Relaxed structures from a DFT study of Ti(NH2)F2 adsorbed on N/Ti-terminated TiN(100)

They can include metastable forms and reference structures, such as a clean host or a free molecule. Learned potentials proposed many of the starting structures, and made any amorphous part.

A slab (F2H2N49Ti49, net moment 0.8 μB), relaxed in rev-vdW-DF2 with the first 48 atoms held:
102
Lattice="10.7848 0 0 -4.148 9.9552 0 0 0 22.5" pbc="T T F"
N 0.01 0 6
Ti 2.084 0.415 6
N 4.158 0.83 6
Ti 6.232 1.244 6
N 8.306 1.659 6
Ti -0.405 2.074 6
N 1.669 2.489 6
Ti 3.743 2.904 6
N 5.817 3.318 6
Ti 7.891 3.733 6
N -0.82 4.148 6
Ti 1.254 4.563 6
N 3.328 4.978 6
Ti 5.402 5.392 6
N 7.476 5.807 6
Ti -1.234 6.222 6
N 0.84 6.637 6
Ti 2.914 7.052 6
N 4.988 7.466 6
Ti 7.062 7.881 6
N -1.649 8.296 6
Ti 0.425 8.711 6
N 2.499 9.126 6
Ti 4.573 9.54 6
Ti 0.01 0 8.115
N 2.084 0.415 8.115
Ti 4.158 0.83 8.115
N 6.232 1.244 8.115
Ti 8.306 1.659 8.115
N -0.405 2.074 8.115
Ti 1.669 2.489 8.115
N 3.743 2.904 8.115
Ti 5.817 3.318 8.115
N 7.891 3.733 8.115
Ti -0.82 4.148 8.115
N 1.254 4.563 8.115
Ti 3.328 4.978 8.115
N 5.402 5.392 8.115
Ti 7.476 5.807 8.115
N -1.234 6.222 8.115
Ti 0.84 6.637 8.115
N 2.914 7.052 8.115
Ti 4.988 7.466 8.115
N 7.062 7.881 8.115
Ti -1.649 8.296 8.115
N 0.425 8.711 8.115
Ti 2.499 9.126 8.115
N 4.573 9.54 8.115
N 0.012 0.001 10.244
Ti 2.072 0.383 10.23
N 4.157 0.828 10.241
Ti 6.239 1.243 10.21
N 8.307 1.654 10.239
Ti -0.404 2.049 10.223
N 1.671 2.486 10.24
Ti 3.746 2.905 10.21
N 5.817 3.317 10.236
Ti 7.89 3.734 10.212
N -0.817 4.148 10.239
Ti 1.253 4.571 10.209
N 3.327 4.977 10.236
Ti 5.403 5.404 10.221
N 7.476 5.811 10.248
Ti -1.248 6.253 10.224
N 0.84 6.638 10.239
Ti 2.928 7.054 10.223
Ti 0.396 8.7 10.227
N 2.498 9.125 10.243
Ti 4.601 9.528 10.232
N 4.988 7.466 10.253
Ti 7.065 7.897 10.334
N -1.652 8.295 10.251
Ti 4.163 0.845 12.228
Ti 8.289 1.666 12.229
Ti 1.685 2.506 12.225
Ti 5.802 3.305 12.227
Ti -0.8 4.141 12.225
Ti 3.326 4.959 12.228
Ti 0.854 6.623 12.226
Ti 2.484 9.139 12.229
Ti 0.001 0.099 12.328
Ti 7.498 5.704 12.253
Ti 4.893 7.432 12.318
N 2.099 0.438 12.361
N 6.23 1.243 12.378
N -0.409 2.113 12.359
N 3.745 2.902 12.383
N 7.89 3.722 12.383
N 1.257 4.561 12.377
N 5.401 5.373 12.368
N -1.227 6.202 12.38
N 2.893 7.042 12.379
N 7.05 7.872 12.4
Ti -1.575 8.305 12.372
N 0.445 8.716 12.38
N 4.554 9.55 12.363
Ti 6.928 8.17 14.272
F 0.074 0.093 14.53
F 5.196 7.42 14.534
N -1.834 8.214 14.6
H -1.308 7.409 14.947
H -1.488 9.049 15.085

A slab (F2H2N49Ti49), relaxed in rev-vdW-DF2 with the first 48 atoms held:
102
Lattice="10.7848 0 0 -4.148 9.9552 0 0 0 22.5" pbc="T T F"
N 0.01 0 6
Ti 2.084 0.415 6
N 4.158 0.83 6
Ti 6.232 1.244 6
N 8.306 1.659 6
Ti -0.405 2.074 6
N 1.669 2.489 6
Ti 3.743 2.904 6
N 5.817 3.318 6
Ti 7.891 3.733 6
N -0.82 4.148 6
Ti 1.254 4.563 6
N 3.328 4.978 6
Ti 5.402 5.392 6
N 7.476 5.807 6
Ti -1.234 6.222 6
N 0.84 6.637 6
Ti 2.914 7.052 6
N 4.988 7.466 6
Ti 7.062 7.881 6
N -1.649 8.296 6
Ti 0.425 8.711 6
N 2.499 9.126 6
Ti 4.573 9.54 6
Ti 0.01 0 8.115
N 2.084 0.415 8.115
Ti 4.158 0.83 8.115
N 6.232 1.244 8.115
Ti 8.306 1.659 8.115
N -0.405 2.074 8.115
Ti 1.669 2.489 8.115
N 3.743 2.904 8.115
Ti 5.817 3.318 8.115
N 7.891 3.733 8.115
Ti -0.82 4.148 8.115
N 1.254 4.563 8.115
Ti 3.328 4.978 8.115
N 5.402 5.392 8.115
Ti 7.476 5.807 8.115
N -1.234 6.222 8.115
Ti 0.84 6.637 8.115
N 2.914 7.052 8.115
Ti 4.988 7.466 8.115
N 7.062 7.881 8.115
Ti -1.649 8.296 8.115
N 0.425 8.711 8.115
Ti 2.499 9.126 8.115
N 4.573 9.54 8.115
Ti 2.085 0.421 10.21
N 4.155 0.827 10.236
Ti 6.231 1.243 10.217
N 8.307 1.664 10.249
Ti -0.413 2.098 10.223
N 1.668 2.488 10.237
Ti 3.742 2.899 10.213
N -0.819 4.148 10.246
Ti 1.231 4.552 10.222
N 3.327 4.978 10.242
Ti 5.434 5.395 10.228
N 7.476 5.806 10.245
Ti -1.259 6.195 10.233
N 0.835 6.636 10.241
Ti 2.919 7.054 10.21
N 4.988 7.463 10.237
Ti 7.061 7.848 10.224
N -1.649 8.292 10.241
Ti 0.427 8.714 10.21
N 2.497 9.121 10.235
Ti 4.568 9.537 10.211
N -4.137 9.952 10.241
N 5.821 3.321 10.254
Ti 7.903 3.756 10.361
Ti 4.155 0.811 12.23
Ti 8.312 1.564 12.243
Ti 1.68 2.473 12.229
Ti 3.315 4.989 12.227
Ti 0.844 6.653 12.227
Ti 4.967 7.474 12.225
Ti -1.637 8.307 12.225
Ti 2.482 9.115 12.229
Ti -4.122 9.949 12.224
Ti 5.731 3.288 12.252
Ti -0.736 4.157 12.316
N 2.084 0.41 12.379
N 6.226 1.235 12.377
N -0.401 2.054 12.374
N 3.737 2.897 12.382
N 1.28 4.567 12.361
N 5.379 5.389 12.385
Ti 7.452 5.873 12.363
N -1.223 6.239 12.375
N 2.909 7.05 12.379
N 7.055 7.911 12.36
N 0.423 8.709 12.383
N 4.57 9.53 12.381
N 7.895 3.718 12.469
Ti 8.072 3.879 14.395
F -0.849 4.131 14.513
N 7.422 5.774 14.576
H 6.467 5.937 14.906
H 8.047 6.417 15.072
F 7.222 2.601 15.366

A slab (F2H2N49Ti49, net moment 0.8 μB), relaxed in rev-vdW-DF2 with the first 48 atoms held:
102
Lattice="10.7848 0 0 -4.148 9.9552 0 0 0 22.5" pbc="T T F"
N 0.01 0 6
Ti 2.084 0.415 6
N 4.158 0.83 6
Ti 6.232 1.244 6
N 8.306 1.659 6
Ti -0.405 2.074 6
N 1.669 2.489 6
Ti 3.743 2.904 6
N 5.817 3.318 6
Ti 7.891 3.733 6
N -0.82 4.148 6
Ti 1.254 4.563 6
N 3.328 4.978 6
Ti 5.402 5.392 6
N 7.476 5.807 6
Ti -1.234 6.222 6
N 0.84 6.637 6
Ti 2.914 7.052 6
N 4.988 7.466 6
Ti 7.062 7.881 6
N -1.649 8.296 6
Ti 0.425 8.711 6
N 2.499 9.126 6
Ti 4.573 9.54 6
Ti 0.01 0 8.115
N 2.084 0.415 8.115
Ti 4.158 0.83 8.115
N 6.232 1.244 8.115
Ti 8.306 1.659 8.115
N -0.405 2.074 8.115
Ti 1.669 2.489 8.115
N 3.743 2.904 8.115
Ti 5.817 3.318 8.115
N 7.891 3.733 8.115
Ti -0.82 4.148 8.115
N 1.254 4.563 8.115
Ti 3.328 4.978 8.115
N 5.402 5.392 8.115
Ti 7.476 5.807 8.115
N -1.234 6.222 8.115
Ti 0.84 6.637 8.115
N 2.914 7.052 8.115
Ti 4.988 7.466 8.115
N 7.062 7.881 8.115
Ti -1.649 8.296 8.115
N 0.425 8.711 8.115
Ti 2.499 9.126 8.115
N 4.573 9.54 8.115
N 0.013 0.001 10.248
N 4.158 0.831 10.244
Ti 6.209 1.236 10.223
N 8.305 1.662 10.239
Ti -0.371 2.073 10.224
Ti 3.718 2.881 10.231
N 5.814 3.319 10.24
Ti 7.899 3.736 10.209
N -0.818 4.149 10.239
Ti 1.256 4.532 10.227
N 3.328 4.976 10.241
Ti 5.402 5.396 10.21
N 7.476 5.805 10.236
Ti -1.237 6.237 10.223
N 0.84 6.636 10.243
Ti 2.909 7.057 10.21
N 4.986 7.466 10.236
Ti 7.073 7.886 10.221
Ti 0.402 8.731 10.232
N 2.493 9.124 10.239
Ti 4.574 9.539 10.212
Ti 2.097 0.424 10.334
N 1.669 2.485 10.251
N -1.65 8.297 10.253
Ti 8.292 1.675 12.225
Ti 5.828 3.34 12.225
Ti -0.837 4.156 12.227
Ti 3.341 4.989 12.228
Ti 7.46 5.798 12.228
Ti 0.857 6.629 12.229
Ti 4.981 7.448 12.227
Ti 2.512 9.113 12.229
Ti 4.254 0.859 12.327
Ti -1.644 8.196 12.318
Ti 6.543 9.935 12.251
N 2.079 0.4 12.401
N 6.27 1.256 12.358
N -0.425 2.072 12.38
Ti 1.648 2.561 12.372
N 3.759 2.926 12.361
N 7.888 3.735 12.377
N 1.252 4.583 12.38
N 5.401 5.394 12.383
N -1.235 6.2 12.379
N 2.914 7.049 12.378
N 7.044 7.873 12.368
N 0.441 8.697 12.363
N 4.563 9.536 12.383
Ti 2.408 0.406 14.272
F 4.226 0.925 14.528
F -1.771 8.475 14.534
N 1.667 2.289 14.6
H 0.722 2.466 14.946
H 2.305 2.931 15.082

A slab (F2H2N49Ti49), relaxed in rev-vdW-DF2 with the first 48 atoms held:
102
Lattice="10.7848 0 0 -4.148 9.9552 0 0 0 22.5" pbc="T T F"
N 0.01 0 6
Ti 2.084 0.415 6
N 4.158 0.83 6
Ti 6.232 1.244 6
N 8.306 1.659 6
Ti -0.405 2.074 6
N 1.669 2.489 6
Ti 3.743 2.904 6
N 5.817 3.318 6
Ti 7.891 3.733 6
N -0.82 4.148 6
Ti 1.254 4.563 6
N 3.328 4.978 6
Ti 5.402 5.392 6
N 7.476 5.807 6
Ti -1.234 6.222 6
N 0.84 6.637 6
Ti 2.914 7.052 6
N 4.988 7.466 6
Ti 7.062 7.881 6
N -1.649 8.296 6
Ti 0.425 8.711 6
N 2.499 9.126 6
Ti 4.573 9.54 6
Ti 0.01 0 8.115
N 2.084 0.415 8.115
Ti 4.158 0.83 8.115
N 6.232 1.244 8.115
Ti 8.306 1.659 8.115
N -0.405 2.074 8.115
Ti 1.669 2.489 8.115
N 3.743 2.904 8.115
Ti 5.817 3.318 8.115
N 7.891 3.733 8.115
Ti -0.82 4.148 8.115
N 1.254 4.563 8.115
Ti 3.328 4.978 8.115
N 5.402 5.392 8.115
Ti 7.476 5.807 8.115
N -1.234 6.222 8.115
Ti 0.84 6.637 8.115
N 2.914 7.052 8.115
Ti 4.988 7.466 8.115
N 7.062 7.881 8.115
Ti -1.649 8.296 8.115
N 0.425 8.711 8.115
Ti 2.499 9.126 8.115
N 4.573 9.54 8.115
Ti 2.08 0.414 10.21
N 4.159 0.828 10.238
Ti 6.236 1.267 10.228
Ti -0.419 2.08 10.213
N 1.675 2.489 10.239
Ti 3.771 2.911 10.224
N 5.817 3.317 10.245
N -0.824 4.147 10.248
Ti 1.253 4.562 10.211
N 3.334 4.977 10.24
Ti 5.426 5.368 10.236
N 7.477 5.81 10.248
Ti -1.245 6.215 10.224
N 0.841 6.636 10.237
Ti 2.918 7.047 10.21
N 4.989 7.461 10.241
Ti 7.065 7.864 10.222
N -1.647 8.297 10.238
Ti 0.428 8.706 10.209
N 2.5 9.126 10.239
Ti 4.574 9.546 10.213
N -4.137 9.952 10.239
N 8.305 1.664 10.252
Ti 7.873 3.74 10.362
Ti 4.153 0.81 12.223
Ti 1.679 2.473 12.225
Ti -0.727 4.159 12.244
Ti 3.316 4.988 12.226
Ti 0.846 6.652 12.228
Ti 4.974 7.475 12.228
Ti -1.633 8.304 12.227
Ti 2.487 9.112 12.228
Ti -4.12 9.953 12.228
Ti 8.331 1.575 12.254
Ti 7.47 5.891 12.315
N 2.089 0.412 12.379
N 6.231 1.221 12.386
N -0.395 2.068 12.375
N 3.714 2.893 12.36
Ti 5.752 3.291 12.363
N 1.264 4.563 12.381
N 5.388 5.404 12.374
N -1.215 6.229 12.375
N 2.914 7.052 12.38
N 7.062 7.907 12.361
N 0.427 8.709 12.383
N 4.576 9.533 12.382
N 7.904 3.738 12.468
Ti 7.75 3.91 14.396
F 7.499 5.774 14.511
N 5.851 3.27 14.576
H 5.68 2.321 14.92
H 5.212 3.908 15.063
F 9.026 3.066 15.375
